Relaxed structures from a DFT study of BH3 adsorbed on amorphous Al2O3 with 7.2 OH per nm²

They can include metastable forms and reference structures, such as a clean host or a free molecule. Learned potentials proposed many of the starting structures, and made any amorphous part.

A slab (Al36BH17O61), relaxed in r2SCAN+rVV10 with the first 52 atoms held:
115
Lattice="10.3634 0 0 -0.0736 10.699 0 0 0 29" pbc="T T F"
H 0.559 4.656 5
H 9.607 0.713 5.199
H 5.632 10.403 5.731
O 0.467 5.129 5.829
O 9.748 10.666 5.761
H 9.216 6.821 6.071
O 5.081 10.394 6.52
H 5.85 3.325 6.611
H 1.074 0.032 6.696
O 8.667 6.339 6.703
O 9.895 2.857 6.856
O 7.309 9.059 6.923
O 7.394 1.112 7.008
O 5.21 2.731 7.013
O 2.407 3.369 7.13
Al 9.449 4.684 7.081
Al 1.776 5.05 7.104
O 2.843 6.349 7.106
Al 8.641 10.293 7.097
O 1.708 0.529 7.281
Al 1.059 2.227 7.485
Al 5.694 1.061 7.626
O 7.882 4.029 7.639
O 9.609 8.793 7.656
Al 8.473 2.212 7.85
Al 5.698 9.097 7.78
Al 8.071 7.673 7.858
O 3.776 9.044 8.201
Al 3.864 3.176 8.336
O 0.419 4.942 8.326
O 9.387 0.712 8.424
Al 3.141 7.388 8.432
O 4.031 1.361 8.509
O 6.329 7.542 8.528
Al 2.936 10.63 8.5
O 5.972 10.427 8.972
Al 6.879 4.149 9.114
O 0.801 2.328 9.245
O 5.134 4.168 9.174
Al 10.305 8.272 9.16
O 1.593 7.613 9.329
O 9.011 7.104 9.36
O 7.605 2.534 9.503
O 2.728 4.054 9.619
Al 0.226 0.58 9.739
O 4.096 6.629 9.674
Al 0.954 4.024 9.782
O 1.936 10.629 9.955
O 7.274 5.504 10.122
Al 5.875 6.843 10.183
O 9.971 9.604 10.252
Al 4.009 4.947 10.604
Al 5.883 10.121 10.638
Al 8.893 5.937 10.706
O 10.071 4.57 10.958
Al 8.015 1.809 11.098
Al 1.984 7.279 11.08
O 9.736 1.312 11.197
O 6.364 8.448 11.188
O 4.381 10.544 11.482
O 6.875 0.547 11.586
O 2.468 5.65 11.562
O 5.235 5.971 11.62
O 0.274 7.438 11.678
Al 2.548 10.402 11.695
O 4.476 3.607 11.818
Al 10.093 9.147 11.902
O 2.75 8.524 12.066
O 2.283 1.466 12.247
O 7.603 3.099 12.207
O 8.624 5.931 12.52
O 0.892 10.237 12.531
Al 0.392 1.223 12.724
Al 3.488 2.544 12.799
Al 5.997 3.345 12.805
Al 9.71 4.383 12.826
Al 7.057 8.513 12.865
Al 5.328 0.235 13.03
O 8.807 8.621 12.954
O 0.161 2.894 13.333
Al 2.256 5.401 13.291
Al 5.132 6.154 13.324
O 5.048 1.915 13.496
Al 9.951 7.072 13.477
O 0.561 5.545 13.57
O 9.322 0.834 13.846
O 2.574 3.72 13.811
O 6.491 7.151 13.798
O 6.566 9.973 13.794
H 1.642 3.335 13.889
O 6.033 4.726 13.933
O 3.487 6.554 13.876
Al 2.843 8.362 13.94
O 3.785 10.081 13.856
Al 7.642 5.647 14.104
O 0.977 8.081 14.199
O 8.648 4.177 14.385
Al 9.151 2.488 14.621
Al 7.989 10.64 14.664
H 3.699 10.259 14.809
H 1.488 1.188 14.935
O 8.845 6.77 14.95
H 0.761 8.606 14.98
O 7.608 1.601 15.298
H 8.557 7.614 15.359
O 3.12 8.634 15.66
O 8.425 9.422 15.817
H 6.963 1.89 15.944
B 1.026 1.267 16.078
O 10.242 2.36 16.068
H 2.906 7.97 16.314
H 0.511 0.209 16.39
H 9.107 9.677 16.446
H 0.193 3.173 16.466
H 1.866 1.64 16.862

A slab (Al36BH17O61), relaxed in r2SCAN+rVV10 with the first 52 atoms held:
115
Lattice="10.3634 0 0 -0.0736 10.699 0 0 0 29" pbc="T T F"
H 0.559 4.656 5
H 9.607 0.713 5.199
H 5.632 10.403 5.731
O 0.467 5.129 5.829
O 9.748 10.666 5.761
H 9.216 6.821 6.071
O 5.081 10.394 6.52
H 5.85 3.325 6.611
H 1.074 0.032 6.696
O 8.667 6.339 6.703
O 9.895 2.857 6.856
O 7.309 9.059 6.923
O 7.394 1.112 7.008
O 5.21 2.731 7.013
O 2.407 3.369 7.13
Al 9.449 4.684 7.081
Al 1.776 5.05 7.104
O 2.843 6.349 7.106
Al 8.641 10.293 7.097
O 1.708 0.529 7.281
Al 1.059 2.227 7.485
Al 5.694 1.061 7.626
O 7.882 4.029 7.639
O 9.609 8.793 7.656
Al 8.473 2.212 7.85
Al 5.698 9.097 7.78
Al 8.071 7.673 7.858
O 3.776 9.044 8.201
Al 3.864 3.176 8.336
O 0.419 4.942 8.326
O 9.387 0.712 8.424
Al 3.141 7.388 8.432
O 4.031 1.361 8.509
O 6.329 7.542 8.528
Al 2.936 10.63 8.5
O 5.972 10.427 8.972
Al 6.879 4.149 9.114
O 0.801 2.328 9.245
O 5.134 4.168 9.174
Al 10.305 8.272 9.16
O 1.593 7.613 9.329
O 9.011 7.104 9.36
O 7.605 2.534 9.503
O 2.728 4.054 9.619
Al 0.226 0.58 9.739
O 4.096 6.629 9.674
Al 0.954 4.024 9.782
O 1.936 10.629 9.955
O 7.274 5.504 10.122
Al 5.875 6.843 10.183
O 9.971 9.604 10.252
Al 4.009 4.947 10.604
Al 5.897 10.122 10.644
Al 8.891 5.935 10.704
O 10.062 4.553 10.96
Al 8.015 1.817 11.091
Al 1.982 7.26 11.073
O 9.747 1.334 11.207
O 6.373 8.444 11.191
O 4.394 10.525 11.504
O 6.91 0.538 11.576
O 2.478 5.649 11.573
O 5.23 5.973 11.621
O 0.269 7.426 11.667
Al 2.553 10.405 11.694
O 4.51 3.57 11.774
Al 10.093 9.128 11.896
O 2.74 8.527 12.037
O 7.615 3.118 12.18
O 2.299 1.438 12.315
O 8.617 5.933 12.514
O 0.877 10.229 12.538
Al 0.386 1.21 12.715
Al 3.482 2.595 12.831
Al 6.004 3.325 12.792
Al 9.686 4.376 12.82
Al 7.061 8.508 12.871
O 8.813 8.625 12.959
Al 5.306 0.22 13.062
O 0.306 2.921 13.346
Al 2.27 5.356 13.314
Al 5.132 6.138 13.323
O 5.048 1.9 13.499
O 0.556 5.533 13.547
Al 9.962 7.057 13.477
H 1.241 3.249 13.672
O 2.633 3.749 13.81
O 6.486 7.146 13.803
O 6.579 9.979 13.794
O 9.364 0.934 13.904
O 6.043 4.715 13.92
O 3.491 6.588 13.882
Al 2.833 8.336 13.877
O 3.753 10.012 13.896
Al 7.643 5.631 14.096
O 0.999 8.071 14.188
O 8.655 4.141 14.337
Al 8.017 10.661 14.653
H 3.557 10.366 14.797
Al 9.14 2.51 14.869
O 8.85 6.75 14.941
H 0.787 8.606 14.98
O 7.571 1.567 15.352
H 8.568 7.593 15.355
O 3.069 8.448 15.733
O 8.481 9.422 15.771
H 7.034 1.739 16.127
H 2.992 7.619 16.209
H 1.18 9.642 16.197
H 2.914 10.645 16.168
O 10.067 2.445 16.302
H 9.137 9.639 16.439
B 2.372 9.6 16.522
H 0.311 3.128 16.575
H 2.505 9.412 17.702

A slab (Al36BH17O61), relaxed in r2SCAN+rVV10 with the first 52 atoms held:
115
Lattice="10.3634 0 0 -0.0736 10.699 0 0 0 29" pbc="T T F"
H 0.559 4.656 5
H 9.607 0.713 5.199
H 5.632 10.403 5.731
O 0.467 5.129 5.829
O 9.748 10.666 5.761
H 9.216 6.821 6.071
O 5.081 10.394 6.52
H 5.85 3.325 6.611
H 1.074 0.032 6.696
O 8.667 6.339 6.703
O 9.895 2.857 6.856
O 7.309 9.059 6.923
O 7.394 1.112 7.008
O 5.21 2.731 7.013
O 2.407 3.369 7.13
Al 9.449 4.684 7.081
Al 1.776 5.05 7.104
O 2.843 6.349 7.106
Al 8.641 10.293 7.097
O 1.708 0.529 7.281
Al 1.059 2.227 7.485
Al 5.694 1.061 7.626
O 7.882 4.029 7.639
O 9.609 8.793 7.656
Al 8.473 2.212 7.85
Al 5.698 9.097 7.78
Al 8.071 7.673 7.858
O 3.776 9.044 8.201
Al 3.864 3.176 8.336
O 0.419 4.942 8.326
O 9.387 0.712 8.424
Al 3.141 7.388 8.432
O 4.031 1.361 8.509
O 6.329 7.542 8.528
Al 2.936 10.63 8.5
O 5.972 10.427 8.972
Al 6.879 4.149 9.114
O 0.801 2.328 9.245
O 5.134 4.168 9.174
Al 10.305 8.272 9.16
O 1.593 7.613 9.329
O 9.011 7.104 9.36
O 7.605 2.534 9.503
O 2.728 4.054 9.619
Al 0.226 0.58 9.739
O 4.096 6.629 9.674
Al 0.954 4.024 9.782
O 1.936 10.629 9.955
O 7.274 5.504 10.122
Al 5.875 6.843 10.183
O 9.971 9.604 10.252
Al 4.009 4.947 10.604
Al 5.899 10.119 10.643
Al 8.892 5.936 10.705
O 10.061 4.553 10.958
Al 8.014 1.818 11.09
Al 1.981 7.257 11.074
O 9.745 1.329 11.212
O 6.376 8.445 11.192
O 4.395 10.523 11.5
O 6.905 0.541 11.577
O 2.482 5.65 11.577
O 5.229 5.975 11.623
O 0.265 7.423 11.661
Al 2.555 10.403 11.69
O 4.516 3.567 11.768
Al 10.096 9.125 11.895
O 2.738 8.527 12.037
O 7.618 3.118 12.179
O 2.306 1.434 12.317
O 8.615 5.931 12.515
O 0.881 10.227 12.535
Al 0.396 1.21 12.712
Al 3.486 2.596 12.829
Al 6.006 3.327 12.79
Al 9.688 4.377 12.821
Al 7.064 8.506 12.874
O 8.815 8.627 12.96
Al 5.319 0.224 13.051
O 0.311 2.923 13.332
Al 2.271 5.357 13.321
Al 5.13 6.141 13.327
O 5.053 1.901 13.499
O 0.557 5.537 13.541
Al 9.957 7.054 13.474
H 1.238 3.252 13.677
O 2.641 3.75 13.803
O 6.486 7.147 13.806
O 6.588 9.984 13.792
O 9.401 0.926 13.934
O 6.042 4.715 13.92
O 3.489 6.597 13.889
Al 2.83 8.341 13.879
O 3.773 10.003 13.895
Al 7.644 5.626 14.099
O 0.99 8.076 14.18
O 8.659 4.137 14.339
Al 8.023 10.666 14.652
H 3.592 10.363 14.796
Al 9.172 2.52 14.877
O 8.847 6.749 14.939
H 0.76 8.638 14.945
O 7.586 1.578 15.342
H 8.559 7.59 15.352
O 3.026 8.481 15.743
O 8.466 9.421 15.773
H 6.973 1.782 16.049
H 1.185 9.779 16.121
H 2.904 7.662 16.229
H 2.973 10.683 16.183
O 10.154 2.629 16.269
H 9.098 9.61 16.47
B 2.358 9.666 16.502
H 0.325 1.915 16.609
H 2.423 9.472 17.686
